Relaxed structures from a DFT study of an O vacancy near the interface of amorphous HfO2 on amorphous InGa3Zn2O8

They can include metastable forms and reference structures, such as a clean host or a free molecule. Learned potentials proposed many of the starting structures, and made any amorphous part.

A reaction's end (Ga30H2Hf40In10O159Zn20, charge +2), relaxed in r2SCAN:
261
Lattice="11 0 0 0 11 0 0 0 25.96" pbc="T T T"
H 8.349 1.712 0.081
O 6.222 8.44 0.128
Ga 0.851 4.871 0.157
O 0.647 1.371 0.421
Ga 1.744 9.376 0.592
O 4.295 10.991 0.64
O 4.498 5.761 0.758
O 10.252 5.901 0.931
O 0.236 8.288 0.912
O 3.375 8.474 0.896
Zn 4.783 1.879 1.028
O 7.896 10.197 1.114
In 9.815 2.514 1.195
O 1.791 5.579 1.624
O 7.164 5.788 1.704
Zn 7.337 0.909 1.764
Zn 6.978 7.824 1.853
In 9.809 9.806 1.909
O 1.094 10.427 1.985
O 6.301 2.594 2.11
Zn 5.697 4.54 2.128
Ga 4.499 9.776 2.087
Ga 1.433 1.322 2.179
O 3.187 2.043 2.205
Ga 0.474 6.819 2.249
O 0.623 3.084 2.42
O 8.857 7.836 2.382
O 9.377 0.901 2.514
In 3.44 6.761 2.486
O 8.936 3.767 2.634
Ga 8.86 5.646 2.584
Zn 2.614 3.854 2.737
O 5.813 0.026 2.943
O 5.203 8.07 2.859
O 1.702 7.906 3.08
O 4.224 4.898 3.381
O 3.384 10.168 3.506
O 10.564 5.869 3.556
Zn 7.608 2.856 3.694
Zn 4.065 1.004 3.751
Ga 1.536 9.691 3.761
Ga 0.135 4.13 3.924
O 10.285 9.646 4.01
O 1.187 0.777 4.1
O 8.137 6.067 4.318
In 9.008 7.974 4.545
Ga 6.726 10.659 4.486
In 10.095 0.81 4.56
O 1.875 4.355 4.563
Ga 5.399 7.889 4.739
O 7.05 8.892 4.722
O 8.006 0.992 4.938
O 3.446 6.922 4.856
O 10.23 2.995 5.052
O 6.554 3.582 5.07
Ga 3.466 5.068 5.192
O 3.662 2.035 5.254
Ga 7.177 5.194 5.578
O 1.605 9.304 5.595
O 5.844 6.43 5.729
O 5.827 0.275 5.961
In 1.909 1.286 6.055
Zn 5.051 2.911 6.199
Ga 2.744 8.021 6.152
O 4.551 8.694 6.357
O 9.723 7.918 6.481
O 10.828 0.344 6.573
Zn 0.014 9.323 6.71
Ga 7.44 1.109 6.784
Ga 10.425 3.419 6.832
O 4.061 4.539 6.859
Ga 4.729 10.385 7.121
O 1.051 2.696 7.328
O 7.921 5.191 7.282
O 10.518 5.171 7.3
O 3.021 0.026 7.394
Zn 5.648 7.231 7.435
O 6.309 2.335 7.575
O 9.081 2.318 7.58
Ga 9.106 6.622 7.641
O 2.02 7.429 7.723
O 8.32 10.753 7.764
Ga 9.925 0.634 8.225
O 7.4 7.649 8.23
Zn 0.913 5.881 8.305
O 5.795 10.423 8.594
In 7.682 3.612 8.694
O 0.383 9.836 8.668
Ga 4.192 4.668 8.805
O 4.538 6.656 8.9
Ga 7.442 9.424 8.851
Ga 2.192 10.347 8.908
Zn 1.758 2.672 9.04
O 3.765 2.861 9.143
Zn 5.465 1.529 9.181
O 10.196 6.913 9.226
Ga 2.847 7.396 9.458
O 6 4.622 9.605
O 2.363 5.463 9.607
O 3.467 9.185 9.554
O 1.944 0.785 9.981
Ga 10.71 8.703 10.023
O 9.912 1.02 10.054
O 7.171 2.05 10.091
O 8.932 9.353 10.128
In 6.323 6.642 10.199
O 8.858 4.169 10.455
O 6.41 8.834 10.477
O 1.342 7.852 10.6
Ga 9.552 5.88 10.694
Ga 4.851 9.881 10.688
O 4.843 0.699 10.784
O 1.131 3.148 10.781
Ga 8.299 0.925 11.008
Zn 0.492 0.461 11.163
In 3.327 2.001 11.2
O 8.146 6.873 11.194
Ga 1.85 4.814 11.427
Zn 7.223 3.47 11.563
O 3.554 4.03 11.679
O 10.973 5.33 11.699
Ga 7.936 8.815 11.683
O 0.082 9.611 11.85
O 5.081 6.681 11.879
In 10.269 3.138 12.013
O 7.663 10.687 12.206
O 4.48 9.351 12.392
O 8.359 2.095 12.501
Ga 4.75 5.054 12.526
Ga 1.144 8.052 12.493
O 2.108 6.336 12.816
O 2.842 0.96 12.937
O 0.005 1.3 12.856
O 6.248 4.118 13.005
Zn 5.681 8.06 13.189
O 1.312 3.756 13.338
O 10.591 7.423 13.414
O 7.579 8.265 13.382
Zn 10.365 10.396 13.459
Zn 3.442 10.226 13.637
O 9.719 4.183 13.818
Hf 0.242 5.53 13.869
Hf 7.417 0.808 14.07
Hf 1.603 1.985 14.086
O 2.109 8.616 14.071
O 4.287 5.23 14.37
Zn 8.933 7.496 14.505
O 5.74 2.016 14.715
Hf 3.182 6.916 14.696
O 8.902 10.661 14.719
O 4.925 7.93 14.976
Hf 5.706 4.001 15.058
O 0.485 10.703 15.061
O 8.494 2.128 15.326
O 6.115 10.605 15.268
O 1.665 5.669 15.356
O 3.085 2.474 15.503
O 3.274 10.588 15.536
O 7.305 5.045 15.628
O 10.075 5.94 15.626
O 0.481 2.105 15.779
Hf 9.114 4.087 15.797
Hf 9.951 0.818 16.077
Hf 4.613 0.961 16.102
O 7.972 7.878 16.138
Hf 1.57 9.431 16.147
Hf 6.182 8.843 16.395
O 2.72 7.649 16.606
O 0.008 8.08 16.73
O 10.967 4.075 17.035
O 5.402 3.951 17.067
Hf 0.688 6.173 17.06
Hf 1.851 2.949 17.151
O 10.108 10.357 17.488
O 5.963 1.207 17.609
O 5.507 7.174 17.564
O 8.452 4.244 17.743
Hf 9.145 8.464 17.723
Hf 6.851 5.59 17.808
O 3.498 1.827 17.895
O 9.546 1.816 17.862
O 4.944 9.712 17.901
O 7.495 9.667 17.893
O 2.144 10.044 17.921
O 2.195 4.787 18.006
Hf 3.713 8.057 18.415
O 1.05 1.743 18.6
O 8.27 6.809 18.667
Hf 5.272 2.816 18.801
Hf 10.075 3.619 18.876
O 10.78 5.729 18.909
O 1.685 7.479 18.999
Hf 10.113 0.407 19.214
Hf 6.413 10.913 19.166
Hf 2.685 0.452 19.31
O 6.136 4.706 19.471
O 3.87 6.409 19.65
O 10.135 8.416 19.563
O 6.914 2.066 19.811
Hf 1.812 5.581 19.899
O 4.633 0.91 20.003
O 3.291 9.39 20.103
O 8.387 10.786 20.08
O 0.776 10.752 20.215
O 0.757 3.869 20.331
O 8.908 4.506 20.303
O 9.861 2.055 20.45
O 4.167 3.429 20.43
Hf 9.491 6.481 20.426
Hf 0.995 8.733 20.485
O 6.154 9.704 20.876
O 2.372 1.535 21.154
Hf 7.605 3.273 21.224
Hf 4.751 5.309 21.165
O 0.422 6.763 21.277
O 8.017 7.612 21.268
Hf 0.571 2.25 21.493
O 2.689 5.578 21.737
Hf 8.113 9.546 21.67
Hf 4.399 9.044 21.859
Hf 4.182 1.99 21.979
O 6.639 4.889 22.014
O 5.286 7.173 22.02
O 10.271 9.356 21.982
O 2.293 8.437 22.158
O 6.204 2.178 22.528
O 9.128 5.732 22.544
O 4.318 10.961 22.574
O 8.696 2.702 22.897
O 4.23 3.947 22.915
Hf 7.216 6.66 22.947
H 8.847 0.884 23.011
Hf 1.642 6.739 23.047
O 0.489 3.439 23.104
O 0.395 0.928 23.242
O 8.683 10.963 23.314
O 7.183 8.768 23.376
Hf 10.811 10.058 23.718
Hf 9.695 4.291 23.794
O 3.149 1.689 24.026
O 4.303 8.929 24.049
O 0.506 8.181 24.085
Hf 6.974 2.293 24.355
O 3.083 6.356 24.427
O 0.256 5.77 24.468
O 5.767 5.992 24.483
Hf 3.869 10.845 24.584
Hf 1.258 2.164 24.672
O 6.26 0.404 24.817
Hf 4.104 4.499 24.776
O 8.347 6.789 24.787
O 7.995 3.997 24.923
O 1.887 10.31 24.958
Hf 7.426 9.8 25.121
O 9.505 9.386 25.165
Hf 10.154 7.344 25.347
O 5.389 3.028 25.425
Hf 4.577 7.441 25.392
O 10.649 3.513 25.525
O 2.303 3.829 25.453
Zn 7.212 5.502 25.794

A reaction's end (Ga30H2Hf40In10O159Zn20, charge +2), relaxed in r2SCAN:
261
Lattice="11 0 0 0 11 0 0 0 25.96" pbc="T T T"
H 8.368 0.417 0.311
O 0.67 1.323 0.44
O 5.956 8.712 0.398
Ga 1.681 9.311 0.478
O 4.276 0.024 0.622
O 0.372 8.003 0.673
O 4.433 5.737 0.795
O 7.866 10.694 0.789
O 9.83 5.99 0.876
O 3.287 8.417 0.905
Zn 4.727 1.9 0.975
In 9.874 2.49 1.191
O 1.693 5.476 1.61
O 7.078 5.767 1.682
In 9.785 9.836 1.788
Zn 6.847 7.734 1.872
O 0.964 10.297 1.91
Zn 7.16 0.961 2.043
Ga 4.531 9.677 1.951
Zn 5.594 4.549 2.132
Ga 0.363 6.745 2.096
Ga 1.429 1.217 2.178
O 3.156 1.983 2.205
O 6.155 2.604 2.192
O 8.655 8.159 2.353
O 9.286 0.869 2.501
O 0.589 2.975 2.496
Ga 8.784 5.522 2.495
In 3.321 6.726 2.532
O 8.845 3.667 2.576
Zn 2.577 3.739 2.828
O 5.111 7.969 2.918
O 5.813 10.886 2.996
O 1.551 7.783 3.092
O 3.313 10.092 3.334
O 4.131 4.87 3.415
O 10.476 5.798 3.437
Zn 4.009 0.877 3.716
Ga 1.464 9.584 3.706
Zn 7.603 2.852 3.763
Ga 0.095 4.105 3.922
O 10.294 9.623 3.986
O 1.163 0.689 4.059
O 8.064 6.073 4.215
In 10.066 0.764 4.528
In 8.969 7.978 4.47
O 1.806 4.326 4.614
Ga 6.692 10.569 4.575
Ga 5.336 7.83 4.764
O 6.996 8.814 4.836
O 7.972 0.938 4.948
O 3.375 6.898 4.898
O 10.149 2.977 5.036
O 6.535 3.572 5.101
O 3.639 1.949 5.214
Ga 3.403 5.053 5.23
Ga 7.164 5.204 5.543
O 1.609 9.308 5.575
O 5.783 6.367 5.752
O 5.802 0.251 6.015
In 1.887 1.194 6.025
Zn 5.007 2.86 6.177
Ga 2.708 8.017 6.186
O 9.712 7.866 6.414
O 4.521 8.664 6.389
O 10.792 0.304 6.542
Zn 10.979 9.291 6.651
Ga 7.432 1.102 6.803
Ga 10.417 3.374 6.817
O 4.004 4.474 6.872
O 7.934 5.18 7.237
Ga 4.712 10.348 7.168
O 1.028 2.613 7.305
O 10.525 5.121 7.309
Zn 5.657 7.215 7.445
O 3.005 10.997 7.406
O 6.283 2.327 7.576
O 9.058 2.281 7.569
Ga 9.117 6.599 7.613
O 1.988 7.416 7.75
O 8.298 10.724 7.771
Ga 9.918 0.589 8.214
O 7.403 7.624 8.239
Zn 0.908 5.845 8.321
O 0.354 9.818 8.645
O 5.775 10.389 8.644
In 7.68 3.608 8.665
Ga 4.186 4.654 8.808
O 4.533 6.636 8.904
Ga 7.443 9.397 8.866
Ga 2.163 10.319 8.909
Zn 1.749 2.645 9.015
Zn 5.449 1.549 9.198
O 3.752 2.854 9.161
O 10.194 6.896 9.208
Ga 2.84 7.376 9.472
O 3.453 9.167 9.548
O 6.008 4.611 9.6
O 2.361 5.454 9.627
O 1.928 0.763 9.971
O 9.899 1 10.036
Ga 10.708 8.683 10.013
O 7.17 2.051 10.082
O 8.941 9.328 10.134
In 6.325 6.629 10.211
O 8.862 4.167 10.43
O 6.422 8.818 10.496
O 1.326 7.845 10.611
Ga 9.555 5.875 10.685
Ga 4.859 9.885 10.651
O 4.833 0.705 10.796
O 1.131 3.134 10.761
Ga 8.301 0.94 11.013
Zn 0.471 0.452 11.146
In 3.293 1.989 11.205
O 8.153 6.862 11.21
Ga 1.849 4.784 11.438
Zn 7.21 3.487 11.524
O 3.559 4.013 11.705
O 10.969 5.319 11.706
Ga 7.95 8.815 11.694
O 5.064 6.67 11.877
O 0.084 9.608 11.879
In 10.255 3.165 12.027
O 7.703 10.692 12.22
O 4.468 9.341 12.353
O 8.339 2.124 12.501
Ga 4.745 5.048 12.548
Ga 1.139 8.05 12.505
O 10.958 1.307 12.817
O 2.12 6.334 12.835
O 2.789 0.94 12.927
O 6.297 4.173 12.991
Zn 5.674 8.066 13.16
O 1.299 3.732 13.313
O 10.594 7.398 13.422
O 7.571 8.268 13.388
Zn 10.385 10.434 13.474
Zn 3.46 10.235 13.602
O 9.723 4.203 13.866
Hf 0.27 5.517 13.888
Hf 7.432 0.834 14.079
Hf 1.538 1.942 14.093
O 2.103 8.622 14.085
O 4.352 5.235 14.409
Zn 8.931 7.457 14.478
O 5.732 2.06 14.714
Hf 3.206 6.916 14.701
O 8.95 10.708 14.74
Hf 5.843 4.047 15.04
O 4.94 7.947 14.962
O 0.592 10.889 15.06
O 6.138 10.638 15.231
O 8.45 2.164 15.363
O 1.716 5.634 15.368
O 2.999 2.39 15.509
O 3.348 10.557 15.508
O 0.322 2.327 15.712
O 7.428 5.07 15.666
O 10.157 5.936 15.671
Hf 9.241 4.067 15.88
Hf 9.959 0.902 16.094
Hf 4.62 0.988 16.095
O 8.002 7.895 16.11
Hf 1.617 9.495 16.119
Hf 6.207 8.879 16.356
O 2.725 7.656 16.605
O 0.054 8.142 16.665
Hf 1.86 3.009 17.148
O 5.479 4.035 17.06
Hf 0.78 6.245 17.061
O 0.029 4.133 17.155
O 10.208 10.43 17.473
O 6.004 1.264 17.572
O 5.548 7.225 17.558
Hf 9.2 8.569 17.628
O 8.52 4.344 17.84
Hf 6.877 5.638 17.784
O 7.566 9.777 17.781
O 3.556 1.899 17.888
O 9.57 1.888 17.891
O 4.996 9.762 17.855
O 2.249 10.056 17.892
O 2.27 4.835 18.017
Hf 3.745 8.117 18.419
O 1.101 1.743 18.526
O 8.288 6.945 18.644
Hf 5.339 2.862 18.781
O 10.85 5.796 18.901
Hf 10.118 3.693 18.966
O 1.724 7.539 19.009
Hf 6.47 10.95 19.116
Hf 10.155 0.452 19.227
Hf 2.75 0.49 19.278
O 6.206 4.77 19.487
O 10.198 8.511 19.472
O 3.907 6.449 19.652
O 6.986 2.15 19.791
Hf 1.859 5.634 19.906
O 4.706 0.939 19.981
O 3.349 9.427 20.105
O 8.411 10.823 20.057
Hf 9.543 6.666 20.247
O 0.858 10.806 20.155
O 0.83 3.89 20.325
O 4.227 3.439 20.405
O 9.925 2.107 20.465
O 9.06 4.665 20.528
Hf 1.065 8.809 20.518
O 6.197 9.641 20.715
O 2.428 1.561 21.13
Hf 4.798 5.309 21.144
Hf 7.654 3.348 21.25
O 0.42 6.821 21.282
Hf 0.637 2.282 21.526
O 8.249 7.607 21.509
O 2.71 5.605 21.743
Hf 8.12 9.617 21.681
O 10.315 9.524 21.844
Hf 4.254 1.971 21.947
Hf 4.512 9.046 21.868
O 5.267 7.12 22.024
O 6.733 4.976 22.057
O 2.355 8.463 22.155
O 6.281 2.202 22.493
O 4.436 10.945 22.535
O 8.724 2.812 22.916
O 4.306 3.95 22.874
Hf 1.663 6.79 23.048
Hf 7.114 6.778 23.041
O 0.408 0.917 23.227
O 0.595 3.411 23.165
O 6.743 8.872 23.165
O 8.623 10.592 23.441
O 9.083 5.982 23.517
Hf 10.668 10.107 23.688
O 3.215 1.634 23.947
O 0.3 8.181 23.9
Hf 9.772 4.196 23.968
O 4.241 8.877 24.075
Hf 7.075 2.17 24.315
O 3.105 6.319 24.447
O 0.415 5.775 24.541
O 5.804 6 24.57
Hf 3.984 10.826 24.562
O 6.239 0.33 24.705
Hf 1.355 2.036 24.678
Hf 4.233 4.469 24.737
O 1.908 10.348 24.932
O 7.919 7.502 25.02
Hf 7.447 9.585 24.965
O 8.084 3.873 25.129
Hf 9.982 7.275 25.196
O 5.475 2.972 25.37
O 2.498 3.68 25.44
Hf 4.515 7.438 25.474
O 9.591 9.428 25.454
O 10.824 3.529 25.604
H 8.751 1.616 25.712
Zn 7.329 5.493 25.774
Ga 1.162 4.843 25.952

A reaction's end (Ga30H2Hf40In10O159Zn20, charge +2), relaxed in r2SCAN:
261
Lattice="11 0 0 0 11 0 0 0 25.96" pbc="T T T"
Ga 0.936 4.886 0.149
O 6.299 8.424 0.159
O 0.724 1.428 0.508
Ga 1.788 9.319 0.593
O 4.37 10.998 0.63
O 4.531 5.762 0.772
O 0.418 8.104 0.84
O 3.454 8.462 0.904
O 7.928 10.557 0.92
Zn 4.777 1.914 0.954
O 10.215 5.869 1.026
In 10.011 2.649 1.374
O 1.82 5.537 1.661
O 7.206 5.754 1.684
In 9.766 9.89 1.822
Zn 7.232 0.965 1.895
Zn 6.964 7.735 1.86
O 1.034 10.375 1.951
O 6.268 2.615 2.132
Ga 4.524 9.767 2.068
Ga 1.517 1.28 2.221
O 3.244 2.044 2.222
Zn 5.709 4.564 2.158
Ga 0.513 6.789 2.266
O 8.836 7.992 2.318
O 9.375 0.992 2.498
In 3.469 6.771 2.473
O 0.718 3.099 2.577
Ga 8.899 5.614 2.571
O 8.911 3.761 2.701
Zn 2.672 3.843 2.816
O 5.234 8.074 2.883
O 5.832 10.995 3.011
O 1.726 7.884 3.114
O 4.261 4.931 3.415
O 3.355 10.192 3.433
O 10.577 5.895 3.613
Ga 1.515 9.671 3.74
Zn 4.112 0.991 3.758
Zn 7.61 2.839 3.752
O 10.279 9.694 3.966
O 1.206 0.753 4.09
Ga 0.227 4.2 4.054
O 8.107 6.128 4.252
In 9.039 8.008 4.496
In 10.116 0.835 4.553
O 1.953 4.419 4.65
Ga 6.753 10.643 4.555
Ga 5.416 7.892 4.758
O 7.075 8.884 4.784
O 8.025 1.009 4.949
O 3.491 6.98 4.87
O 10.27 3.017 5.086
O 6.551 3.614 5.08
Ga 3.555 5.142 5.235
O 3.68 2.009 5.263
Ga 7.211 5.224 5.556
O 1.621 9.333 5.587
O 5.846 6.419 5.742
O 5.857 0.295 6.005
In 1.927 1.254 6.061
Zn 5.055 2.91 6.213
Ga 2.77 8.068 6.164
O 9.759 7.912 6.439
O 4.584 8.718 6.382
O 10.842 0.346 6.56
Zn 0.027 9.327 6.704
Ga 7.479 1.133 6.816
Ga 10.453 3.411 6.874
O 4.099 4.546 6.889
Ga 4.76 10.399 7.161
O 1.073 2.663 7.344
O 7.97 5.2 7.253
O 10.561 5.171 7.305
O 3.043 0.02 7.411
Zn 5.684 7.242 7.446
O 9.098 2.313 7.597
O 6.334 2.36 7.583
Ga 9.141 6.639 7.624
O 2.048 7.457 7.728
O 8.352 10.753 7.764
Ga 9.963 0.62 8.236
O 7.438 7.66 8.217
Zn 0.948 5.9 8.307
O 5.831 10.444 8.627
In 7.703 3.637 8.694
O 0.394 9.858 8.664
Ga 4.217 4.68 8.823
O 4.567 6.672 8.907
Ga 7.473 9.428 8.856
Ga 2.211 10.349 8.926
Zn 1.794 2.672 9.048
Zn 5.493 1.558 9.199
O 3.795 2.868 9.153
O 10.223 6.931 9.213
Ga 2.879 7.41 9.465
O 6.026 4.637 9.61
O 2.395 5.476 9.609
O 3.501 9.199 9.559
O 1.97 0.788 9.994
Ga 10.731 8.716 10.024
O 9.938 1.026 10.06
O 7.201 2.067 10.091
O 8.956 9.362 10.127
In 6.342 6.65 10.215
O 8.881 4.18 10.447
O 6.436 8.832 10.476
O 1.368 7.873 10.593
Ga 9.578 5.89 10.68
Ga 4.889 9.899 10.691
O 4.878 0.717 10.801
O 1.15 3.157 10.778
Ga 8.32 0.933 11.009
Zn 0.517 0.468 11.177
In 3.353 2.007 11.212
O 8.175 6.882 11.185
Ga 1.868 4.822 11.43
Zn 7.247 3.477 11.575
O 3.572 4.037 11.678
O 10.995 5.343 11.685
Ga 7.961 8.82 11.683
O 0.095 9.617 11.845
O 5.093 6.691 11.884
In 10.289 3.142 12.006
O 7.684 10.689 12.201
O 4.514 9.367 12.391
O 8.377 2.098 12.501
Ga 4.766 5.063 12.528
Ga 1.159 8.058 12.488
O 2.12 6.341 12.81
O 2.847 0.955 12.933
O 0.015 1.303 12.861
O 6.257 4.12 13.009
Zn 5.7 8.07 13.198
O 1.315 3.765 13.33
O 10.604 7.435 13.399
O 7.598 8.262 13.374
Zn 10.365 10.393 13.459
Zn 3.454 10.22 13.632
O 9.719 4.198 13.792
Hf 0.244 5.541 13.859
Hf 7.425 0.801 14.071
Hf 1.617 1.995 14.079
O 2.126 8.619 14.058
O 4.284 5.23 14.364
Zn 8.946 7.5 14.508
O 5.755 2.011 14.701
Hf 3.185 6.915 14.693
O 8.903 10.656 14.724
O 4.924 7.929 14.972
Hf 5.687 3.992 15.062
O 0.468 10.673 15.065
O 8.512 2.127 15.319
O 1.661 5.671 15.349
O 6.115 10.595 15.269
O 3.113 2.506 15.47
O 3.271 10.592 15.526
O 7.28 5.043 15.629
O 10.063 5.955 15.605
O 0.512 2.07 15.776
Hf 9.101 4.1 15.77
Hf 9.955 0.81 16.087
Hf 4.605 0.966 16.077
O 7.967 7.894 16.124
Hf 1.572 9.426 16.144
Hf 6.173 8.828 16.407
O 2.721 7.644 16.603
O 0.006 8.081 16.72
O 10.959 4.073 16.987
Hf 1.856 2.966 17.126
O 5.391 3.915 17.07
Hf 0.686 6.179 17.057
O 10.075 10.351 17.503
O 5.91 1.152 17.611
O 5.506 7.124 17.553
O 8.456 4.217 17.71
Hf 9.134 8.456 17.718
Hf 6.85 5.547 17.82
O 3.466 1.812 17.861
O 9.53 1.793 17.871
O 4.935 9.646 17.936
O 7.474 9.649 17.91
O 2.112 10.084 17.903
O 2.178 4.785 18.006
Hf 3.714 8.006 18.421
O 1.028 1.826 18.6
O 8.258 6.79 18.648
Hf 5.232 2.777 18.799
Hf 10.099 3.597 18.846
O 10.786 5.704 18.892
O 1.681 7.455 18.982
Hf 10.03 0.379 19.244
Hf 6.365 10.87 19.183
Hf 2.602 0.484 19.292
O 6.148 4.632 19.49
O 10.152 8.379 19.527
O 3.861 6.364 19.648
O 6.881 2.003 19.764
Hf 1.792 5.562 19.911
O 4.551 0.902 20.004
O 3.242 9.347 20.098
O 8.329 10.739 20.103
O 8.885 4.5 20.216
O 0.733 10.74 20.163
O 4.085 3.423 20.391
O 0.704 3.879 20.388
Hf 9.493 6.468 20.406
O 9.797 2.053 20.458
Hf 0.995 8.725 20.469
O 6.106 9.699 20.93
Hf 7.602 3.27 21.127
O 2.258 1.549 21.172
Hf 4.719 5.276 21.176
O 0.427 6.776 21.265
O 8.023 7.601 21.265
Hf 0.465 2.278 21.558
Hf 8.064 9.546 21.741
O 2.661 5.587 21.755
Hf 4.092 1.963 21.941
Hf 4.354 9.013 21.864
O 10.219 9.404 21.899
O 6.61 4.835 22.013
O 5.262 7.129 22.017
O 2.273 8.449 22.191
O 6.133 2.16 22.385
O 9.162 5.662 22.44
O 4.224 10.94 22.554
O 8.602 2.838 22.876
O 4.194 3.927 22.889
Hf 7.247 6.576 22.898
Hf 1.622 6.762 23.063
O 0.396 3.439 23.188
O 0.34 0.902 23.309
O 8.585 10.71 23.428
O 7.167 8.565 23.452
Hf 10.586 10.076 23.681
Hf 9.603 4.345 23.896
O 3.113 1.681 24.02
O 0.316 8.173 23.982
O 4.355 8.93 24.06
Hf 6.935 2.22 24.162
O 3.112 6.381 24.429
O 0.317 5.777 24.533
O 5.815 5.926 24.497
Hf 3.846 10.836 24.578
O 6.229 0.412 24.707
Hf 1.249 2.156 24.695
Hf 4.115 4.494 24.742
O 8.499 6.322 24.715
Hf 7.427 9.82 25.038
O 1.923 10.284 25.003
H 9.244 1.482 25.164
O 8.056 3.657 25.166
O 5.389 3.004 25.344
Hf 10.14 7.306 25.387
Hf 4.665 7.428 25.374
O 9.477 9.279 25.376
O 2.341 3.812 25.452
O 10.68 3.531 25.602
H 8.94 1.015 25.675
Zn 7.196 5.264 25.801
